Relaxed structures from a DFT study of the reaction Al(CH3)2Cl* → Al(CH3)2* + Cl* on Al-terminated θ-CuAl2(001) precovered with 10.9 N per nm²

They can include metastable forms and reference structures, such as a clean host or a free molecule. Learned potentials proposed many of the starting structures, and made any amorphous part.

A slab (Al64Cu24N16), relaxed in rev-vdW-DF2 with the first 48 atoms held:
104
Lattice="12.0884 0 0 0 12.0884 0 0 0 25" pbc="T T F"
Al 3.979 0.957 6
Al 10.023 0.957 6
Al 0.957 2.065 6
Al 7.001 2.065 6
Al 5.088 3.979 6
Al 11.132 3.979 6
Al 2.065 5.088 6
Al 8.11 5.088 6
Al 3.979 7.001 6
Al 10.023 7.001 6
Al 0.957 8.11 6
Al 7.001 8.11 6
Al 5.088 10.023 6
Al 11.132 10.023 6
Al 2.065 11.132 6
Al 8.11 11.132 6
Cu 0 0 7.218
Cu 6.044 0 7.218
Cu 3.022 3.022 7.218
Cu 9.066 3.022 7.218
Cu 0 6.044 7.218
Cu 6.044 6.044 7.218
Cu 3.022 9.066 7.218
Cu 9.066 9.066 7.218
Al 2.065 0.957 8.435
Al 8.11 0.957 8.435
Al 5.088 2.065 8.435
Al 11.132 2.065 8.435
Al 0.957 3.979 8.435
Al 7.001 3.979 8.435
Al 3.979 5.088 8.435
Al 10.023 5.088 8.435
Al 2.065 7.001 8.435
Al 8.11 7.001 8.435
Al 5.088 8.11 8.435
Al 11.132 8.11 8.435
Al 0.957 10.023 8.435
Al 7.001 10.023 8.435
Al 3.979 11.132 8.435
Al 10.023 11.132 8.435
Cu 0 0 9.653
Cu 6.044 0 9.653
Cu 3.022 3.022 9.653
Cu 9.066 3.022 9.653
Cu 0 6.044 9.653
Cu 6.044 6.044 9.653
Cu 3.022 9.066 9.653
Cu 9.066 9.066 9.653
Al 3.86 0.865 10.702
Al 9.904 0.865 10.703
Al 5.205 3.887 10.703
Al 11.249 3.887 10.703
Al 3.86 6.909 10.702
Al 9.904 6.909 10.703
Al 5.205 9.931 10.703
Al 11.249 9.931 10.704
Al 1.063 1.953 10.973
Al 7.108 1.953 10.973
Al 1.957 4.975 10.973
Al 8.001 4.975 10.973
Al 1.063 7.997 10.973
Al 7.108 7.997 10.972
Al 1.958 11.019 10.973
Al 8.001 11.019 10.973
Cu 3.262 2.989 12.028
Cu 9.306 2.989 12.028
Cu 5.801 6.013 12.028
Cu 11.846 6.012 12.029
Cu 3.262 9.033 12.028
Cu 9.306 9.034 12.028
Cu 5.801 12.056 12.028
Cu 11.846 12.056 12.029
Al 5.304 1.854 13.935
Al 11.349 1.854 13.937
Al 3.754 4.877 13.935
Al 9.798 4.877 13.935
Al 5.305 7.899 13.935
Al 11.349 7.899 13.937
Al 3.754 10.921 13.935
Al 9.798 10.921 13.935
N 3.731 2.894 14.002
N 9.775 2.893 14.002
N 5.328 5.916 14.001
N 11.372 5.916 14.002
N 3.731 8.938 14.002
N 9.775 8.938 14.003
N 5.328 11.96 14.002
N 11.372 11.96 14.002
Al 2.203 1.77 14.158
Al 8.247 1.77 14.157
Al 0.812 4.792 14.159
Al 6.856 4.792 14.157
Al 2.203 7.814 14.159
Al 8.247 7.814 14.157
Al 0.812 10.836 14.159
Al 6.856 10.836 14.158
N 0.73 2.893 14.326
N 6.774 2.894 14.325
N 2.285 5.916 14.325
N 8.329 5.916 14.325
N 0.73 8.938 14.327
N 6.774 8.938 14.325
N 2.285 11.96 14.325
N 8.329 11.96 14.325
